Relaxed crystal structures

Pt5BeSi2 (P4/nmm), relaxed in r2SCAN:
{"group": "P4/nmm", "origin": 2, "cell": {"a": 3.946, "c": 14.849}, "sites": [["Pt", "4f", 0.75, 0.25, 0.098], ["Pt", "4f", 0.75, 0.25, 0.299], ["Pt", "2b", 0.75, 0.25, 0.5], ["Si", "2c", 0.25, 0.25, 0.2005], ["Si", "2c", 0.25, 0.25, 0.6002], ["Be", "2c", 0.25, 0.25, 0.9921]]}

Pt8Si3B (Cm), relaxed in r2SCAN:
{"group": "Cm", "cell": {"a": 5.597, "b": 5.566, "c": 11.52, "beta": 95.18}, "sites": [["Pt", "4b", 0.25, 0.2502, 0], ["Pt", "4b", 0.2932, 0.2493, 0.2539], ["Pt", "4b", 0.3421, 0.2496, 0.5116], ["Pt", "4b", 0.3879, 0.2487, 0.7717], ["Si", "2a", 0.0168, 0, 0.1243], ["Si", "2a", 0.5686, 0, 0.3823], ["Si", "2a", 0.1142, 0, 0.6406], ["B", "2a", 0.6512, 0, 0.8601]]}

Ir4Pt4BeSi3 (P-43m), relaxed in r2SCAN:
{"group": "P-43m", "cell": {"a": 5.595}, "sites": [["Ir", "4e", 0.2503, 0.2503, 0.2503], ["Pt", "4e", 0.7551, 0.7551, 0.7551], ["Si", "3c", 0, 0.5, 0.5], ["Be", "1a", 0, 0, 0]]}

Ir2Pt6BeSi3 (P-4m2), relaxed in r2SCAN:
{"group": "P-4m2", "cell": {"a": 3.967, "c": 11.22}, "sites": [["Be", "1a", 0, 0, 0], ["Si", "2f", 0.5, 0.5, 0.2487], ["Si", "1d", 0, 0, 0.5], ["Pt", "2g", 0, 0.5, 0.1212], ["Pt", "2g", 0, 0.5, 0.8789], ["Ir", "2g", 0, 0.5, 0.3737], ["Pt", "2g", 0, 0.5, 0.6261]]}

Ir8Pt8BeSi7 (F-43m), relaxed in r2SCAN:
{"group": "F-43m", "cell": {"a": 11.231}, "sites": [["Be", "4a", 0, 0, 0], ["Si", "4b", 0.5, 0.5, 0.5], ["Si", "24g", -0.0004, 0.25, 0.25], ["Ir", "16e", 0.1246, 0.1246, 0.1246], ["Ir", "16e", 0.6251, 0.6251, 0.6251], ["Pt", "16e", 0.8773, 0.8773, 0.8773], ["Pt", "16e", 0.375, 0.375, 0.375]]}

Co2Pt6BeSi3 (F-43m), relaxed in r2SCAN:
{"group": "F-43m", "cell": {"a": 11.093}, "sites": [["Be", "4a", 0, 0, 0], ["Be", "4b", 0.5, 0.5, 0.5], ["Si", "24g", 0.0042, 0.25, 0.25], ["Co", "16e", 0.1244, 0.1244, 0.1244], ["Pt", "16e", 0.6241, 0.6241, 0.6241], ["Pt", "16e", 0.8804, 0.8804, 0.8804], ["Pt", "16e", 0.3744, 0.3744, 0.3744]]}

OsPt7BeSi3 (R3m), relaxed in r2SCAN:
{"group": "R3m", "cell": {"a": 7.93, "c": 9.825}, "sites": [["Be", "3a", 0, 0, 0], ["Os", "3a", 0, 0, 0.242], ["Pt", "3a", 0, 0, 0.7432], ["Pt", "9b", 0.8355, 0.1645, 0.9091], ["Pt", "9b", 0.1637, 0.8363, 0.0753], ["Si", "9b", 0.1629, 0.8371, 0.324]]}

Ir2Pt6BeSi3 (F-43m), relaxed in r2SCAN:
{"group": "F-43m", "cell": {"a": 11.222}, "sites": [["Be", "4a", 0, 0, 0], ["Be", "4b", 0.5, 0.5, 0.5], ["Si", "24g", 0.004, 0.25, 0.25], ["Ir", "16e", 0.1241, 0.1241, 0.1241], ["Pt", "16e", 0.6241, 0.6241, 0.6241], ["Pt", "16e", 0.8762, 0.8762, 0.8762], ["Pt", "16e", 0.3776, 0.3776, 0.3776]]}

Ir7Pt9BeSi7 (R3m), relaxed in r2SCAN:
{"group": "R3m", "cell": {"a": 7.949, "c": 19.475}, "sites": [["Be", "3a", 0, 0, -0.0003], ["Si", "3a", 0, 0, 0.498], ["Si", "9b", 0.4977, 0.5023, 0.0008], ["Si", "9b", 0.4995, 0.5005, 0.5], ["Ir", "3a", 0, 0, 0.1245], ["Ir", "9b", 0.166, 0.834, 0.9584], ["Ir", "9b", 0.1669, 0.8331, 0.4584], ["Pt", "3a", 0, 0, 0.6253], ["Pt", "3a", 0, 0, 0.8774], ["Pt", "3a", 0, 0, 0.375], ["Pt", "9b", 0.8359, 0.1641, 0.0407], ["Pt", "9b", 0.8338, 0.1662, 0.542]]}

Ir2Pt6BeSi3 (R3m), relaxed in r2SCAN:
{"group": "R3m", "cell": {"a": 3.983, "c": 38.519}, "sites": [["Be", "3a", 0, 0, 0], ["Si", "3a", 0, 0, 0.2512], ["Si", "3a", 0, 0, 0.5003], ["Si", "3a", 0, 0, 0.749], ["Pt", "3a", 0, 0, 0.061], ["Pt", "3a", 0, 0, 0.9394], ["Pt", "3a", 0, 0, 0.3141], ["Pt", "3a", 0, 0, 0.6864], ["Pt", "3a", 0, 0, 0.1878], ["Pt", "3a", 0, 0, 0.4367], ["Ir", "3a", 0, 0, 0.5635], ["Ir", "3a", 0, 0, 0.8122]]}

Ir2Pt6BeSi3 (Cmmm), relaxed in r2SCAN:
{"group": "Cmmm", "cell": {"a": 7.893, "b": 11.232, "c": 3.979}, "sites": [["Be", "2a", 0, 0, 0], ["Si", "2b", 0.5, 0, 0], ["Si", "4f", 0.25, 0.25, 0.5], ["Pt", "4j", 0, 0.1214, 0.5], ["Pt", "8p", 0.2453, 0.1236, 0], ["Ir", "4j", 0, 0.3744, 0.5]]}
